Relaxed point defects in ZrNb2C2 (Immm)

Each is one defect in a periodic cell, named by the atoms that it adds and removes. Nearby atoms may have rearranged, and its site needn't be the most stable one. Unless it was free, the lattice is the bulk crystal's, which may come from another functional.

One C vacancy (C19Nb20Zr10), relaxed in r2SCAN:
49
Lattice="3.249 0 -8.741 -4.8735 -4.9873 -6.5557 -8.1225 4.9873 -2.1852" pbc="T T T"
Nb -4.858 -1.851 -15.276
Nb -3.307 -3.182 -13.102
C -8.13 -1.675 -13.108
C -4.888 -1.661 -13.097
Zr -9.747 0.019 -13.116
Zr -6.512 0.012 -13.105
Zr -3.293 0.032 -13.103
C -8.131 1.694 -13.124
Nb -6.503 3.145 -13.132
C -3.242 -3.299 -10.928
Nb -8.132 -1.847 -10.922
Nb -4.871 -1.846 -10.921
Nb -1.627 -1.828 -10.934
Nb -8.126 1.874 -10.941
Nb -4.877 1.866 -10.93
C -6.493 3.321 -10.933
C -3.248 3.313 -10.926
C -1.623 -1.666 -8.781
Nb -6.489 -3.123 -8.726
Nb -3.25 -3.113 -8.743
C -8.123 -1.674 -8.733
C -4.877 -1.667 -8.7
Zr -9.749 0.008 -8.737
Zr -6.506 0.012 -8.748
Zr -3.25 0.02 -8.741
Zr 0.015 0.02 -8.726
C -8.122 1.683 -8.749
C -4.878 1.685 -8.741
C -1.623 1.687 -8.738
Nb -6.496 3.137 -8.741
Nb -3.249 3.134 -8.736
Zr -4.87 -4.965 -6.552
C -3.248 -3.302 -6.553
Nb -1.64 -1.851 -6.564
Nb -8.12 1.857 -6.562
Nb -1.627 1.858 -6.551
C -6.491 3.31 -6.558
C -6.49 -3.293 -6.542
Nb -4.869 -1.83 -6.54
Nb -4.873 1.843 -6.548
Nb -3.188 -3.183 -4.375
C -1.608 -1.663 -4.384
Zr -3.204 0.031 -4.379
Zr 0.011 0.009 -4.379
C -8.123 1.681 -4.373
C -4.873 1.659 -4.366
C -1.625 1.679 -4.362
Nb -6.488 3.14 -4.373
Nb -4.871 1.841 -2.184
